Relaxed structures: amorphous Co83Nb17

A learned potential made each cell by melting and quenching, and DFT then relaxed it at 0 K.

A cell of the glass, with its volume free (Co83Nb17), relaxed in r2SCAN:
100
Lattice="10.6401 0 0 0 10.6401 0 0 0 10.6401" pbc="T T T"
Co 1.612 4.818 0.342
Co 5.694 4.242 0.495
Co 6.399 10.364 0.543
Co 9.957 5.333 0.646
Co 3.352 6.463 0.634
Co 2.081 0.496 0.73
Co 3.743 2.394 0.774
Co 5.061 8.44 0.935
Co 0.515 9.405 0.99
Co 9.473 7.578 1.085
Co 2.708 8.762 1.056
Co 6.062 1.998 1.234
Co 7.97 3.687 1.159
Co 8.745 9.835 1.194
Co 8.313 1.414 1.335
Co 10.242 3.059 1.355
Co 7.525 6.114 1.419
Co 5.338 6.488 2.142
Nb 1.114 6.93 2.178
Co 7.192 8.398 2.195
Co 10.591 0.801 2.254
Nb 3.543 4.612 2.322
Nb 4.1 10.638 2.404
Nb 1.873 2.252 2.599
Co 0.747 4.632 2.684
Co 6.617 0.121 2.847
Co 6.262 4.333 2.873
Co 8.951 4.895 2.895
Co 10.275 9.103 3.084
Co 1.808 10.037 3.12
Co 4.958 2.193 3.2
Co 3.379 7.593 3.187
Co 7.458 2.46 3.402
Co 8.954 7.313 3.398
Co 5.354 8.711 3.503
Co 9.898 2.899 3.834
Nb 8.784 0.3 3.873
Co 6.926 6.348 3.963
Co 2.335 5.686 4.363
Co 4.718 5.753 4.43
Co 1.28 8.131 4.525
Co 3.067 1.219 4.608
Co 3.719 3.494 4.576
Co 7.411 8.967 4.623
Co 1.365 3.553 4.704
Nb 10.463 5.929 4.878
Co 3.413 9.45 4.868
Co 8.281 4.531 5.111
Nb 0.525 0.835 5.243
Nb 5.534 0.312 5.299
Nb 6.051 3.283 5.479
Co 9.873 8.841 5.465
Co 8.341 2.094 5.634
Co 8.217 7.125 5.807
Nb 5.397 7.701 5.788
Co 2.852 7.225 6.031
Co 1.558 9.472 6.444
Co 8.367 10.539 6.364
Co 2.27 2.64 6.53
Nb 10.299 3.417 6.64
Co 6.555 5.491 6.557
Nb 3.744 4.861 6.722
Co 1.285 5.285 6.717
Co 3.077 0.469 6.85
Co 6.523 9.415 7.11
Co 4.434 2.405 7.298
Co 9.172 5.683 7.326
Co 3.794 8.896 7.393
Co 6.686 1.58 7.463
Co 7.872 3.678 7.507
Nb 0.601 7.547 7.555
Co 8.786 8.441 7.649
Co 10.304 10.231 7.652
Co 9.106 1.602 7.916
Co 0.866 1.547 8.105
Co 4.745 6.655 8.086
Co 4.939 0.189 8.214
Co 7.048 7.091 8.169
Co 5.718 4.166 8.432
Co 1.856 3.719 8.527
Co 2.519 6.1 8.754
Co 0.245 5.319 8.983
Co 3.053 1.624 9.138
Nb 1.848 9.895 9.138
Nb 7.772 10.423 9.108
Co 5.612 8.764 9.198
Co 9.322 6.929 9.394
Co 9.867 3.36 9.491
Co 5.356 2.059 9.613
Co 3.444 8.077 9.591
Co 7.642 2.402 9.735
Nb 7.796 5.091 9.685
Co 9.943 9.07 9.685
Co 3.749 4.284 9.816
Co 5.584 6.446 10.245
Nb 10.169 0.917 10.3
Co 1.035 7.328 10.269
Co 4.18 10.495 10.414
Co 1.425 2.587 10.511
Co 7.473 8.056 10.454

A cell of the glass, with its volume free (Co83Nb17), relaxed in r2SCAN:
100
Lattice="10.6433 0 0 0 10.6433 0 0 0 10.6433" pbc="T T T"
Co 7.687 6.548 0.043
Co 5 9.518 0.005
Co 7.104 8.728 0.067
Co 9.785 5.578 0.215
Co 8.128 4.046 0.399
Co 2.77 10.409 0.447
Nb 9.738 8.328 0.462
Co 2.293 2.168 0.807
Co 5.991 5.128 0.761
Nb 1.559 4.696 0.897
Co 3.583 6.333 0.92
Co 8.869 1.972 1.112
Co 6.341 2.706 1.124
Co 4.238 3.483 1.244
Co 1.52 8.374 1.314
Nb 0.465 0.245 1.397
Co 4.935 0.758 1.547
Co 8.539 10.238 1.516
Co 5.814 7.322 1.664
Co 3.776 8.631 1.785
Co 9.844 4.112 2.165
Co 8.091 7.948 2.236
Co 6.219 9.554 2.202
Co 7.907 5.685 2.386
Co 10.467 6.568 2.359
Co 7.042 1.096 2.602
Co 0.83 2.521 2.65
Co 7.775 3.362 2.846
Co 2.859 3.865 2.912
Co 2.35 6.747 2.854
Nb 3.053 1.008 2.95
Nb 4.953 5.356 3.133
Co 10.262 9.006 3.08
Co 9.345 1.133 3.274
Co 5.284 2.732 3.438
Co 1.954 9.108 3.508
Co 0.916 4.793 3.642
Co 6.663 7.159 4.003
Co 5.442 0.323 4.139
Co 0.759 0.481 4.121
Nb 4.593 8.601 4.106
Nb 7.94 9.756 4.141
Co 9.287 5.099 4.417
Co 9.001 7.446 4.437
Co 6.927 4.679 4.554
Co 0.718 7.044 4.586
Co 2.872 5.628 4.822
Nb 10.382 2.793 4.988
Nb 7.475 2.153 5.078
Nb 2.716 2.887 5.132
Co 2.859 10.536 5.184
Co 0.282 9.163 5.528
Co 4.958 6.412 5.588
Co 2.7 7.954 5.577
Co 5.006 4.125 5.708
Co 9.355 0.47 5.784
Co 4.99 1.775 5.832
Co 0.829 4.979 5.991
Co 6.412 8.385 6.099
Co 6.871 10.636 6.216
Co 1.096 0.873 6.388
Nb 7.457 6.128 6.474
Co 9.894 6.58 6.458
Co 4.64 10.04 6.477
Co 9.028 4.064 6.745
Co 8.668 8.758 6.744
Co 3.041 5.172 7.091
Co 6.782 3.418 7.191
Co 3.235 1.252 7.329
Co 1.519 3.121 7.251
Co 2.182 9.595 7.361
Nb 4.321 7.746 7.611
Co 10.167 2.023 7.745
Nb 1.237 7.352 7.694
Co 10.398 10.093 7.728
Co 4.301 3.272 7.773
Co 8.202 0.732 7.883
Co 5.791 1.303 7.977
Co 5.473 5.438 7.996
Co 6.274 9.661 8.366
Co 6.991 7.47 8.543
Nb 0.035 4.721 8.639
Co 7.877 5.123 8.838
Co 9.439 7.129 8.771
Co 3.936 10.193 8.782
Co 8.489 2.745 9.085
Co 8.596 9.338 9.057
Nb 1.445 1.042 9.176
Co 2.847 6.032 9.18
Co 2.357 3.555 9.34
Co 6.27 3.394 9.487
Co 0.832 9.274 9.632
Co 9.663 0.595 9.925
Nb 4.265 1.724 9.948
Co 4.354 4.582 9.902
Co 2.988 8.307 9.907
Co 5.207 7.033 9.972
Co 1.008 6.833 10.278
Nb 7.052 0.705 10.369
Co 0.008 2.892 10.542

A cell of the glass, with its volume free (Co83Nb17), relaxed in r2SCAN:
100
Lattice="10.6452 0 0 0 10.6452 0 0 0 10.6452" pbc="T T T"
Co 8.936 2.443 0.233
Co 2.385 7.65 0.252
Co 6.005 6.173 0.588
Co 4.665 8.263 0.641
Co 3.137 9.949 0.562
Co 0.136 7.038 0.65
Co 1.437 0.997 0.772
Co 4.037 1.493 0.76
Co 7.384 4.154 0.827
Co 4.993 3.843 1.154
Co 0.732 9.441 1.189
Co 9.673 0.385 1.309
Co 6.485 1.548 1.372
Co 10.131 4.47 1.524
Nb 1.956 5.191 1.545
Nb 8.379 6.73 1.534
Co 2.513 2.843 1.912
Nb 7.601 9.724 2.011
Co 0.206 2.436 2.213
Co 4.094 6.529 2.224
Co 4.973 10.22 2.239
Co 6.11 7.854 2.422
Co 8.459 1.759 2.737
Nb 1.814 7.891 2.73
Co 6.355 5.49 2.822
Co 9.847 8.661 2.801
Nb 2.489 0.153 2.911
Co 4.422 1.882 2.972
Co 10.438 6.197 2.991
Co 6.394 3.184 3.083
Co 10.58 0.272 3.442
Nb 8.678 4.286 3.385
Nb 3.977 4.383 3.619
Co 6.33 0.848 3.706
Co 4.095 8.595 3.701
Co 1.105 4.548 4.114
Co 2.211 2.353 4.3
Nb 8.188 7.285 4.338
Co 8.345 10.454 4.296
Co 10.205 2.502 4.412
Co 5.366 6.805 4.462
Co 6.25 9.254 4.456
Co 2.894 6.421 4.561
Co 0.425 7.284 4.836
Co 4.108 0.156 5.006
Co 7.731 2.275 4.996
Co 6.879 4.689 5.074
Co 2.257 8.934 5.06
Co 10.159 9.319 5.246
Co 1.301 0.41 5.372
Nb 5.024 2.544 5.415
Co 9.768 5.276 5.388
Co 9.59 0.913 6
Co 2.841 4.104 5.954
Co 6.63 0.554 6.115
Co 0.628 3.167 6.301
Nb 4.9 5.327 6.449
Co 6.577 7.529 6.385
Co 8.007 9.375 6.393
Co 8.922 3.382 6.544
Co 2.743 1.808 6.606
Co 3.669 7.665 6.573
Co 5.136 9.357 6.585
Nb 1.443 6.029 6.74
Co 9.492 7.371 6.719
Co 0.944 8.663 6.973
Co 2.819 10.115 7.101
Co 6.558 3.114 7.234
Nb 7.668 5.542 7.329
Co 0.691 0.916 7.596
Co 4.875 0.89 7.63
Co 10.119 5.101 7.824
Co 4.178 3.188 7.936
Nb 8.237 1.3 8.041
Co 9.682 9.702 8.022
Co 1.775 3.62 8.239
Co 3.443 5.382 8.31
Co 6.547 9.88 8.421
Co 8.045 8.084 8.487
Co 10.219 2.841 8.626
Co 2.541 7.508 8.587
Nb 5.433 7.301 8.75
Co 10.492 7.3 8.906
Co 4.012 9.425 8.966
Co 8.035 3.771 9.087
Nb 2.771 1.328 9.229
Co 5.742 4.731 9.224
Nb 1.256 9.498 9.39
Co 1.434 5.564 9.64
Nb 5.897 2.207 9.674
Co 10.327 0.788 9.788
Co 7.868 6.159 9.758
Co 9.834 4.957 10.084
Co 7.947 0.108 10.239
Co 3.299 3.696 10.172
Co 3.854 5.96 10.492
Co 9.387 8.836 10.519
Co 5.509 10.403 10.524
Co 0.929 3.142 10.554
Co 6.942 8.375 10.59

A cell of the glass, with its volume free (Co83Nb17), relaxed in r2SCAN:
100
Lattice="10.6454 0 0 0 10.6454 0 0 0 10.6454" pbc="T T T"
Co 7.678 1.664 0.02
Co 4.171 9.3 0.16
Co 9.804 2.669 0.278
Co 3.635 1.104 0.569
Co 8.928 4.988 0.571
Co 5.894 0.229 0.704
Co 5.461 2.776 0.853
Co 10.445 9.234 0.855
Co 8.022 9.983 0.851
Co 6.777 6.304 1.026
Co 8.546 7.673 1.05
Co 0.517 4.557 1.31
Co 4.731 5.044 1.418
Co 2.364 5.947 1.642
Co 7.132 4.164 1.655
Co 2.335 9.638 1.67
Co 6.102 8.421 1.77
Co 9.39 0.862 1.977
Co 0.869 2.151 1.969
Nb 3.028 3.4 2.052
Co 3.833 7.714 2.092
Co 7.197 1.961 2.31
Co 4.462 9.949 2.527
Co 9.422 3.412 2.568
Co 9.411 6.026 2.62
Co 4.849 1.51 2.748
Nb 0.964 7.528 2.751
Co 9.289 8.872 2.917
Co 0.596 10.388 2.911
Co 2.62 0.915 3.229
Co 5.768 6.17 3.177
Co 5.37 3.743 3.264
Co 7.595 7.425 3.361
Nb 6.947 10.307 3.423
Nb 0.937 4.657 3.869
Nb 3.484 5.926 3.944
Co 2.746 9.044 3.991
Co 0.26 1.908 4.122
Nb 7.687 4.656 4.128
Co 8.441 1.976 4.203
Co 5.201 8.335 4.285
Co 9.447 10.632 4.48
Co 6.054 2.046 4.698
Co 3.504 2.806 4.661
Co 0.286 8.909 4.779
Co 4.525 0.14 4.874
Nb 9.636 6.801 5.149
Co 9.739 3.774 5.198
Co 7.994 8.817 5.193
Co 1.595 0.165 5.302
Co 1.714 6.976 5.386
Co 6.65 6.827 5.566
Nb 5.355 4.553 5.786
Co 7.517 0.495 5.952
Co 2.709 4.878 6.172
Co 3.163 8.916 6.241
Co 9.79 1.477 6.259
Nb 1.454 2.58 6.276
Co 7.619 2.939 6.253
Co 4.237 6.869 6.294
Co 0.41 5.203 6.699
Nb 5.828 9.217 6.741
Co 3.42 0.558 6.888
Co 0.977 8.751 6.9
Co 5.7 1.348 7.036
Nb 8.174 5.316 7.125
Nb 9.362 9.803 7.175
Co 3.94 2.916 7.28
Co 9.754 3.456 7.473
Co 7.819 7.897 7.493
Co 1.006 0.347 7.701
Co 6.144 3.691 7.949
Co 5.995 6.393 7.957
Co 10.057 7.076 7.978
Co 8.212 1.722 8.145
Nb 1.962 6.779 8.086
Co 4.036 5.184 8.19
Co 1.884 3.942 8.277
Co 4.209 8.048 8.413
Co 2.63 9.672 8.699
Co 7.21 10.421 8.714
Co 0.16 2.089 8.843
Co 2.81 1.62 8.912
Co 4.794 10.509 8.923
Co 0.46 9.018 9.153
Co 10.505 4.724 9.298
Co 5.737 1.917 9.352
Co 8.217 3.671 9.408
Co 8.137 6.325 9.492
Co 8.9 8.645 9.552
Co 9.472 0.314 9.78
Nb 6.453 8.339 9.83
Co 3.926 3.544 9.896
Co 6.175 4.801 9.953
Co 2.216 5.269 10.17
Nb 4.3 6.616 10.368
Co 1.589 3.01 10.49
Nb 1.197 0.451 10.62
Nb 0.021 6.815 10.586
Co 2.167 8.082 10.601
